Relaxed surfaces of BiSrClO2 (I4mm)

Miller indices refer to the conventional cell with roughly a = 4.0 Å, c = 12.1 Å. A slab's termination, or an adsorbate's site, needn't be the most stable one. Unless it was free, the lattice is the bulk crystal's, which may come from another functional.

A (001) slab (2 Bi, 2 Cl, 4 O and 2 Sr atoms), relaxed in r2SCAN+rVV10 with the first 5 atoms held:
10
Lattice="3.9289 0 0 0 3.9289 0 0 0 25.6673" pbc="T T F"
O 1.964 0 10.655
O 0 1.964 10.655
Bi 0 0 11.648
Cl 1.964 1.964 14.019
Sr 0 0 15.524
Cl 0 0 7.871
Sr 1.964 1.964 9.06
O 1.964 0 17.048
O 0 1.964 17.048
Bi 1.964 1.964 18

A (107) slab (7 Bi, 7 Cl, 14 O and 7 Sr atoms), relaxed in r2SCAN+rVV10 with the first 12 atoms held:
35
Lattice="3.9289 0 0 -1.9644 15.1335 0 0 0 27.1902" pbc="T T F"
Sr 0 10.48 11.528
O 0 12.87 12.025
Cl 1.964 4.496 12.622
O 1.964 11.085 12.846
Bi 1.964 13.285 12.928
Sr 0 6.91 13.168
O 0 9.3 13.666
Cl 1.964 0.926 14.262
O 1.964 7.515 14.486
Bi 1.964 9.715 14.569
Sr 0 3.34 14.809
O 0 5.73 15.306
Cl 0 0.398 7.778
Sr 1.964 2.515 8.409
O 1.964 5.041 8.692
Cl 1.964 11.744 9.459
O 0 3.213 9.675
Bi 0 5.274 9.701
Sr 0 14.004 9.832
O 1.964 1.363 10.474
Cl 1.964 7.928 11.014
O 1.964 14.683 11.185
Bi 0 1.636 11.43
Cl 0 12.477 15.805
O 1.964 3.919 16.144
Bi 1.964 6.206 16.204
Sr 1.964 14.807 16.459
O 0 2.11 16.919
Cl 0 8.896 17.29
O 1.964 0.328 17.754
Bi 1.964 2.479 17.813
Sr 1.964 11.116 18.142
O 1.964 13.593 18.526
O 0 11.804 19.294
Bi 0 13.85 19.464

A (105) slab (6 Bi, 6 Cl, 12 O and 6 Sr atoms), relaxed in r2SCAN+rVV10 with the first 10 atoms held:
30
Lattice="3.9289 0 0 -1.9644 11.6793 0 0 0 27.4507" pbc="T T F"
Cl 1.964 5.165 11.951
Sr 0 7.631 12.154
O 0 10.068 12.311
Bi 1.964 10.606 13.146
O 1.964 8.416 13.374
Cl 1.964 1.861 14.077
Sr 0 4.327 14.279
O 0 6.764 14.436
Bi 1.964 7.302 15.272
O 1.964 5.112 15.499
Cl 0 0.402 7.713
Sr 1.964 2.602 8.085
O 1.964 5.149 8.051
Bi 0 5.493 9.032
O 0 3.451 9.235
Cl 1.964 8.436 9.811
Sr 0 10.889 9.99
O 1.964 1.741 10.278
O 0 0.031 11.172
Bi 0 2.131 11.202
Cl 0 10.295 15.997
Sr 0 1.021 16.511
O 0 3.47 16.547
Bi 1.964 4.011 17.414
O 1.964 1.829 17.691
Cl 0 6.985 17.996
Sr 1.964 9.249 18.647
O 0 0.065 18.686
Bi 1.964 0.469 19.576
O 0 10.088 19.664

A (001) slab (8 Bi, 8 Cl, 16 O and 8 Sr atoms), relaxed in r2SCAN+rVV10 with the first 8 atoms held:
40
Lattice="7.8577 0 0 0 7.8577 0 0 0 28.0383" pbc="T T F"
Cl 1.964 1.964 14.019
Cl 5.893 1.964 14.019
Cl 1.964 5.893 14.019
Cl 5.893 5.893 14.019
Sr 0 0 15.524
Sr 3.929 0 15.524
Sr 0 3.929 15.524
Sr 3.929 3.929 15.524
Cl 0 0 7.848
Cl 3.929 0 7.821
Cl 3.929 3.929 7.848
Sr 2.036 1.893 9.209
Sr 5.822 1.893 9.209
Sr 2.036 5.965 9.209
Sr 5.822 5.965 9.209
O 0 1.97 10.592
O 1.959 3.929 10.592
O 5.899 3.929 10.592
O 0 5.888 10.592
O 1.988 0 10.717
O 5.87 0 10.717
O 3.929 1.941 10.717
O 3.929 5.917 10.717
Bi 0 0 11.63
Bi 0 3.929 11.607
Bi 3.929 3.929 11.63
Bi 3.929 0 11.738
O 1.958 0 16.948
O 5.9 0 16.948
O 3.929 1.971 16.948
O 3.929 5.887 16.948
O 0 1.952 16.993
O 1.977 3.929 16.993
O 5.881 3.929 16.993
O 0 5.906 16.993
Bi 1.996 1.933 17.975
Bi 5.862 1.933 17.975
Bi 1.996 5.924 17.975
Bi 5.862 5.924 17.975
Cl 3.929 0 19.732
